Relaxed structures: Fe5Al2

Films of Fe5Al2 were cut with (0001) or (10-11) faces. Each has the bulk's composition, and bare surfaces. Indices refer to the conventional cell of the ordered crystal (R-3m). On the cubic axes of the simpler crystal in which Al and Fe aren't told apart, (0001) is of the type {111} and (10-11) is of the type {433}. The in-plane lattice was held at the bulk's, and all atoms relaxed.

The (0001) surface of Fe5Al2 (R-3m), 11.6 Å film, spin-polarized, relaxed in PBEsol:
14
Lattice="4.0175 0 0 -2.0087 3.4792 0 0 0 23.9327" pbc="T T F"
Fe 2.009 1.16 6.838
Al 0 2.319 7.458
Fe 0 0 8.082
Fe 2.009 1.16 9.129
Fe 0 2.319 9.919
Al 0 0 10.627
Fe 2.009 1.16 11.667
Fe 0 2.319 12.266
Al 0 0 13.306
Fe 2.009 1.16 14.014
Fe 0 2.319 14.804
Fe 0 0 15.851
Al 2.009 1.16 16.474
Fe 0 2.319 17.095

The (10-11) surface of Fe5Al2 (R-3m), 10.2 Å film, spin-polarized, relaxed in PBEsol:
21
Lattice="6.2379 0 0 -1.2937 3.8035 0 0 0 22.7198" pbc="T T F"
Al 1.996 0.679 6.59
Fe 4.5 3.653 6.987
Fe 2.337 2.917 7.579
Fe 0.015 2.127 7.916
Fe 3.917 1.332 8.317
Fe 1.632 0.555 8.941
Al 4.313 3.589 9.415
Al 1.894 2.766 9.975
Fe -0.348 2.003 10.346
Fe 3.685 1.253 10.847
Fe 1.294 0.44 11.36
Fe 3.847 3.43 11.873
Fe 1.642 2.68 12.374
Al -0.6 1.918 12.745
Al 3.219 1.095 13.305
Fe 0.956 0.325 13.779
Fe 3.615 3.351 14.403
Fe 1.279 2.557 14.804
Fe 5.194 1.767 15.141
Fe 3.031 1.031 15.733
Al 0.591 0.201 16.13
